Relaxed surfaces of Zr4BeB7 (P-6m2)

Miller indices refer to the conventional cell with roughly a = 3.2 Å, c = 14.1 Å. A slab's termination, or an adsorbate's site, needn't be the most stable one. Unless it was free, the lattice is the bulk crystal's, which may come from another functional.

A (10-14) slab (35 B, 5 Be and 20 Zr atoms), relaxed in r2SCAN with the first 12 atoms held:
60
Lattice="3.225 0 0 0 18.0097 0 0 0 24.5018" pbc="T T F"
B 1.613 4.268 11.883
B 0 8.77 11.882
B 1.613 13.271 11.881
Be 0 17.775 11.882
Zr 1.613 10.724 12.241
Zr 0 15.222 12.237
Zr 1.613 1.74 12.258
Zr 0 6.238 12.254
B 0 3.7 12.62
B 1.613 8.192 12.613
B 0 12.685 12.605
B 1.613 17.197 12.613
Be 0 3.3 7.386
B 1.613 7.856 7.729
B 0 12.293 7.714
B 1.613 16.761 7.711
Zr 0 0.606 7.796
Zr 1.613 5.337 7.899
Zr 0 9.689 7.901
Zr 1.613 14.141 7.89
B 1.613 2.704 8.075
B 0 7.238 8.244
B 1.613 11.681 8.238
B 0 16.149 8.231
Be 1.613 1.496 9.588
B 0 6.016 9.695
B 1.613 10.494 9.698
B 0 14.981 9.69
Zr 0 3.486 10.018
Zr 1.613 7.967 10.13
Zr 0 12.439 10.122
Zr 1.613 16.941 10.096
B 0 0.899 10.346
B 1.613 5.429 10.407
B 0 9.911 10.41
B 1.613 14.395 10.408
B 0 2.558 14.087
B 1.613 7.05 14.086
B 0 11.538 14.1
Be 1.613 16.05 14.138
Zr 0 0.021 14.407
Zr 1.613 4.522 14.373
Zr 0 8.995 14.367
Zr 1.613 13.49 14.452
B 1.613 1.988 14.819
B 0 6.465 14.797
B 1.613 10.934 14.799
B 0 15.475 14.95
B 1.613 9.719 16.231
B 1.613 0.8 16.27
B 0 5.283 16.258
Be 0 14.207 16.442
Zr 0 2.822 16.61
Zr 1.613 7.275 16.597
Zr 0 11.677 16.666
Zr 1.613 16.347 16.702
B 0 0.207 16.803
B 1.613 4.671 16.786
B 0 9.101 16.766
B 1.613 13.39 16.92

A (11-28) slab (63 B, 9 Be and 36 Zr atoms), relaxed in r2SCAN:
108
Lattice="5.5859 0 0 0 19.1299 0 0 0 24.5481" pbc="T T F"
Be 4.789 6.272 7.294
Zr 5.564 3.709 7.41
B 0.956 6.725 7.367
Zr 0.054 8.928 7.507
B 0.834 1.429 7.743
B 0.854 11.242 7.745
B 4.743 11.226 7.74
Zr 5.585 13.549 7.673
Zr 5.581 18.198 7.687
B 4.736 1.433 7.754
B 0.842 15.898 7.848
B 4.743 15.897 7.851
B 3.764 5.184 8.416
Be 1.85 5.272 8.35
Zr 2.787 2.71 8.592
Zr 2.772 7.72 8.607
B 1.852 10.08 8.632
B 3.737 10.074 8.624
B 1.839 0.346 8.741
B 3.728 0.333 8.723
Zr 2.797 12.425 8.73
B 1.846 14.772 8.764
B 3.737 14.77 8.763
Zr 2.789 17.114 8.801
B 0.94 4.109 9.663
Be 4.642 4.103 9.727
Zr 5.577 6.569 9.754
B 0.929 8.962 9.829
B 4.662 8.951 9.814
Zr 5.573 1.675 9.988
Zr 5.584 11.333 9.995
B 0.926 13.705 9.983
B 4.658 13.705 9.985
B 0.915 18.433 10.008
B 4.659 18.441 10.018
Zr 5.581 16.061 10.117
Zr 2.772 5.449 10.922
B 1.86 7.831 10.948
Be 1.858 3.037 10.987
B 3.713 3.026 10.991
B 3.72 7.835 10.954
Zr 2.78 0.605 11.126
Zr 2.794 10.223 11.051
B 1.865 12.61 11.112
B 3.719 12.609 11.111
Zr 2.79 14.978 11.189
B 1.864 17.372 11.205
B 3.709 17.362 11.201
Zr 5.569 4.374 12.149
B 0.93 6.749 12.128
B 4.645 6.739 12.119
Zr 5.582 9.136 12.194
B 0.933 1.953 12.274
Be 4.621 1.953 12.274
B 0.944 11.518 12.274
B 4.639 11.518 12.274
Zr 5.582 13.9 12.354
B 0.93 16.287 12.42
B 4.645 16.297 12.429
Zr 5.569 18.662 12.399
B 1.864 5.664 13.343
B 3.709 5.675 13.347
Zr 2.78 3.302 13.422
Zr 2.79 8.059 13.359
B 1.865 10.427 13.436
B 3.719 10.428 13.437
Zr 2.794 12.814 13.498
Be 1.858 0.87 13.561
B 3.713 0.881 13.557
B 1.86 15.206 13.6
B 3.72 15.202 13.594
Zr 2.772 17.587 13.626
Zr 5.581 6.976 14.432
B 0.915 4.603 14.54
B 4.659 4.595 14.531
Zr 5.573 2.231 14.56
B 0.926 9.331 14.565
B 4.658 9.332 14.564
Zr 5.584 11.703 14.554
B 0.929 14.075 14.719
B 4.662 14.086 14.734
Zr 5.577 16.468 14.794
Be 4.642 18.933 14.821
B 0.94 18.928 14.885
Zr 2.789 5.923 15.747
B 1.839 3.56 15.807
B 3.728 3.573 15.825
B 1.846 8.264 15.784
B 3.737 8.266 15.785
Zr 2.797 10.612 15.818
B 1.852 12.957 15.917
B 3.737 12.962 15.924
Zr 2.772 15.316 15.941
Zr 2.787 1.197 15.956
B 3.764 17.853 16.132
Be 1.85 17.765 16.198
B 0.842 7.139 16.701
B 4.743 7.14 16.697
B 0.834 2.477 16.805
B 4.736 2.473 16.794
B 0.854 11.794 16.803
B 4.743 11.811 16.808
Zr 5.581 4.838 16.861
Zr 5.585 9.488 16.875
Zr 0.054 14.109 17.041
Zr 5.564 0.197 17.138
B 0.956 16.312 17.181
Be 4.789 16.764 17.254

A (0001) slab (7 B, 1 Be and 4 Zr atoms), relaxed in r2SCAN with the first 6 atoms held:
12
Lattice="3.225 0 0 -1.6125 2.7929 0 0 0 27.3436" pbc="T T F"
B 1.613 0.931 11.044
B 0 1.862 11.033
Zr 0 0 12.807
B 1.613 0.931 14.563
B 0 1.862 14.563
Zr 0 0 16.319
Be 0 1.862 7.394
B 1.613 0.931 7.812
Zr 0 0 9.166
B 1.613 0.931 18.087
B 0 1.862 18.085
Zr 0 0 19.755

A (10-13) slab (35 B, 5 Be and 20 Zr atoms), relaxed in r2SCAN with the first 21 atoms held:
60
Lattice="3.225 0 0 1.6125 16.424 0 0 0 27.2175" pbc="T T F"
B 3.225 7.214 11.705
Zr 1.613 9.214 11.809
B 3.225 11.2 11.904
Be 1.613 2.75 12.304
Zr 3.225 4.758 12.413
B 1.613 6.748 12.511
B 1.613 14.71 12.904
Zr 1.613 0.267 12.996
B 3.225 2.275 13.105
B 3.225 10.25 13.505
Zr 1.613 12.235 13.6
B 3.225 14.226 13.699
B 1.613 5.789 14.107
Zr 3.225 7.79 14.211
B 1.613 9.775 14.306
Be 3.225 1.325 14.706
Zr 1.613 3.333 14.815
B 3.225 5.324 14.913
B 3.225 13.286 15.306
Zr 1.613 15.266 15.399
B 1.613 0.85 15.507
Be 1.613 5.741 7.385
Zr 3.225 7.719 7.679
Zr 1.613 3.079 8.147
B 3.225 5.242 8.176
B 3.225 1.219 8.299
Zr 1.613 15.05 8.831
B 1.613 0.675 8.891
B 3.225 13.179 8.892
B 1.613 8.647 9.352
Zr 3.225 10.68 9.466
B 1.613 12.652 9.499
Be 3.225 4.178 9.804
Zr 1.613 6.21 9.975
B 3.225 8.188 10.116
B 3.225 16.12 10.498
Zr 3.225 1.698 10.643
B 1.613 3.679 10.633
B 1.613 11.684 11.123
Zr 3.225 13.656 11.263
B 1.613 15.631 11.286
B 1.613 8.857 15.9
Zr 3.225 10.82 15.925
B 1.613 12.789 16.087
B 3.225 4.399 16.523
Zr 1.613 6.39 16.545
B 3.225 8.393 16.684
Zr 3.225 1.882 17.227
Be 3.225 16.22 17.216
B 1.613 3.939 17.321
B 1.613 11.797 17.658
Zr 3.225 13.784 17.832
B 1.613 15.509 17.828
B 3.225 7.475 18.278
B 3.225 11.267 18.284
Zr 1.613 9.456 18.372
B 1.613 6.971 18.897
B 1.613 3.05 18.989
Zr 3.225 5.158 18.986
B 3.225 2.819 19.407
